Relaxed structures from a DFT study of these cases, among others:
- the reaction Hf(acac)3* + F* + Hacac(g) → Hf(acac)4* + HF(g) at the added Hf atom (originally bonded to 6 F) on HfF4(100) with one added HfF4 unit
- the reaction Hf(acac)4* → Hf(acac)4(g) at the added Hf atom (originally bonded to 6 F) on HfF4(100) with one added HfF4 unit
- the reaction Hf* + 4 F* → HfF4(g) at the added Hf atom (originally bonded to 6 F) on HfF4(100) with one added HfF4 unit
- the reaction Hf* + 4 F* + 4 Hacac(g) → Hf(acac)4(g) + 4 HF(g) at the added Hf atom (originally bonded to 6 F) on HfF4(100) with one added HfF4 unit
- the etch reaction HfF4(s) + 4 Hacac(g) → Hf(acac)4(g) + 4 HF(g) of bulk HfF4 (C2/c)
- the reaction Hf(acac)3* + F* + Sn(acac)2(g) → Hf(acac)4* + SnF(acac)(g) at the added Hf atom (originally bonded to 6 F) on HfF4(100) with one added HfF4 unit
- the reaction Hf* + 4 F* + 4 Sn(acac)2(g) → Hf(acac)4(g) + 4 SnF(acac)(g) at the added Hf atom (originally bonded to 6 F) on HfF4(100) with one added HfF4 unit
- the added Hf atom (originally bonded to 6 F) carrying 3 acac (the surface has 3 F fewer) on HfF4(100) with one added HfF4 unit

They can include metastable forms and reference structures, such as a clean host or a free molecule. Learned potentials proposed many of the starting structures, and made any amorphous part.

A slab (C20F128H28Hf33O8), relaxed in r2SCAN+rVV10 with the first 54 atoms held:
217
Lattice="12.5099 0 0 -3.1301 12.1119 0 0 0 35" pbc="T T F"
F 6.862 3.337 6
F -0.847 4.198 6.009
F -0.958 9.393 6
F 3.844 10.254 6.009
F 12.185 1.041 6.611
F 3.534 3.062 6.595
F 4.365 7.097 6.611
F 8.224 9.118 6.595
F 9.27 5.714 6.898
F 1.45 11.769 6.898
F 7.005 0.626 7.086
F -0.815 6.682 7.086
F 9.272 3.13 7.294
F 1.452 9.186 7.294
Hf 7.364 2.529 7.61
Hf 10.753 4.718 7.566
Hf -0.456 8.585 7.61
Hf 2.933 10.774 7.566
F 1.586 2.205 8.095
F 6.276 8.261 8.095
F 4.196 5.037 8.199
F 8.885 11.093 8.199
F 5.468 2.561 8.308
F 10.158 8.617 8.308
F 11.482 2.902 8.389
F 3.661 8.958 8.389
Hf -0.117 1.059 8.47
Hf 3.429 3.119 8.461
Hf 4.573 7.115 8.47
Hf 8.118 9.175 8.461
F 7.421 4.031 8.985
F -0.319 5.206 9.028
F -0.399 10.087 8.985
F 4.371 11.262 9.028
F 1.973 4.347 9.243
F 6.662 10.404 9.243
F 10.512 0.708 9.254
F 3.602 1.217 9.28
F 8.157 1.512 9.276
F 6.129 6.044 9.302
F 2.691 6.764 9.254
F 8.292 7.274 9.28
F 0.337 7.568 9.277
F -1.691 12.1 9.302
F 9.638 5.04 9.384
F 1.818 11.096 9.384
F 0.243 1.979 10.409
F 4.248 3.604 10.396
Hf 7.881 5.522 10.368
Hf 1.084 5.927 10.354
F 4.932 8.034 10.409
F 8.938 9.661 10.396
Hf 0.06 11.578 10.368
Hf 5.774 11.983 10.354
F 7.167 0.311 11.427
F 6.28 4.607 11.41
F 2.782 5.41 11.424
F -0.658 6.356 11.435
F 0.831 9.955 11.442
F -1.535 10.655 11.405
F 7.464 11.461 11.427
F 4.661 0.395 11.505
F 2.286 0.926 11.506
F 9.448 1.524 11.501
F 8.656 3.908 11.457
F 0.615 4.207 11.464
F 9.353 6.436 11.522
F 6.975 6.985 11.5
F 1.614 7.566 11.513
F 5.294 10.26 11.453
Hf 0.92 2.27 12.337
F 2.784 3.087 12.349
Hf 4.379 4.426 12.311
Hf 5.605 8.332 12.331
F 7.47 9.148 12.348
Hf 9.085 10.483 12.316
F 0.001 0.393 12.353
F 4.695 6.446 12.381
F 5.176 2.571 12.717
F 11.434 2.571 12.728
F 3.602 8.618 12.72
F 9.851 8.617 12.741
F 2.525 10.808 13.016
Hf 5.953 0.713 13.123
F 7.564 2.045 13.115
Hf 9.435 2.86 13.109
F 10.342 4.743 13.069
Hf 10.659 6.763 13.132
F -0.274 8.121 13.109
Hf 1.598 8.93 13.109
F 5.701 4.74 13.905
F 5.588 9.678 13.937
F -2.11 10.823 13.908
F 4.056 0.533 14.011
F 9.738 0.947 13.983
F 1.663 1.233 13.995
F 0.914 3.606 13.968
F 8.07 4.177 13.976
F 3.176 4.844 14.021
F -0.25 5.782 14.026
F 8.753 6.564 14.023
F 1.887 7.023 14.032
F 6.394 7.285 13.985
F 0.266 10.273 13.985
F 7.879 10.928 13.992
F 4.426 11.833 14.006
F 10.136 3.173 15.039
F 2.337 9.304 14.997
F 6.065 1.506 15.065
Hf 1.444 5.241 15.13
Hf 7.158 5.655 15.052
F -1.745 7.568 15.074
Hf 6.135 11.337 15.068
Hf -0.663 11.779 15.121
F 0.647 0.04 16.037
F 5.368 6.168 15.958
F 6.981 9.687 16.076
F 8.34 0.819 16.154
F 6.663 3.934 16.2
F -0.201 4.423 16.2
F 8.898 5.165 16.15
F 0.511 6.838 16.219
F -1.071 9.97 16.163
F 4.584 10.498 16.201
F 1.091 11.249 16.193
F 2.189 3.645 16.299
F 2.85 1.177 16.432
F 2.8 6.052 16.389
F 7.498 12.071 16.419
F 7.569 7.147 16.453
F 3.575 8.293 16.856
Hf 2.669 10.14 16.922
Hf 6.869 2.006 16.99
Hf 10.436 4.08 16.98
Hf -0.909 8.088 16.97
F 11.301 2.246 17.171
F 9.564 8.613 17.194
F 6.204 0.053 17.301
F 4.863 2.368 17.314
F 8.714 2.955 17.303
F 10.833 6.166 17.303
F 0.97 8.988 17.34
Hf 4.367 6.564 17.738
Hf 7.626 8.671 17.798
Hf 12.09 0.355 17.865
F 3.931 4.572 17.953
F 1.036 1.771 18.104
Hf 2.926 2.67 18.065
F 5.676 8.329 18.063
F 7.837 10.554 18.377
F -2.221 11.227 18.454
F 5.997 5.929 18.569
F 3.041 10.011 18.766
F 6.943 2.022 18.882
F 10.494 4.137 18.875
F -0.954 8.162 18.865
O 1.603 4.051 18.962
F 3.194 0.873 19.082
F 3.299 7.091 19.222
F 11.191 0.798 19.481
F 8.056 7.9 19.467
H 0.754 6.653 19.596
O 3.864 2.959 19.94
H -0.362 5.324 19.894
C 1.713 4.827 19.971
C 0.583 5.763 20.208
H 1.418 8.63 20.349
H 10.097 9.264 20.32
H 5.944 4.593 20.511
H -0.728 3.097 20.552
C 3.937 4.053 20.662
O 1.034 11.063 20.727
C 2.857 4.897 20.781
H 8.887 10.388 20.914
H 7.969 1.695 21.005
O 1.52 2.005 21.059
Hf 3.348 0.855 21.239
H 0.536 6.091 21.246
H 2.988 8.518 21.181
C 2.003 8.976 21.198
C 9.705 9.738 21.224
C 2.063 10.465 21.18
O -1.442 11.648 21.23
C 5.241 4.328 21.308
O 5.415 1.168 21.393
H 2.918 5.719 21.479
C 6.418 0.409 21.636
C -0.639 2.793 21.593
H 11.326 1.848 21.667
C 3.197 11.135 21.657
H 5.618 3.429 21.791
C -1.707 10.553 21.812
C 7.714 1.108 21.889
C 0.786 2.539 21.95
H 9.348 8.96 21.895
H 4.072 10.554 21.913
H 5.174 5.16 22.007
H 8.522 0.412 22.106
H 1.475 8.674 22.11
H 11.405 3.526 22.249
H 7.594 1.806 22.721
O 3.512 2.381 22.745
C -1.016 10.111 22.952
O 0.359 12.017 23.14
C 1.266 2.897 23.221
H -1.31 9.175 23.405
C 2.623 2.866 23.522
C -0.042 10.881 23.573
H 0.581 3.347 23.925
H 3.848 4.271 24.533
H 1.685 10.339 24.672
C 3.144 3.476 24.787
C 0.608 10.419 24.841
H 0.218 9.464 25.186
H 3.707 2.72 25.339
H 2.352 3.878 25.415
H 0.465 11.175 25.617
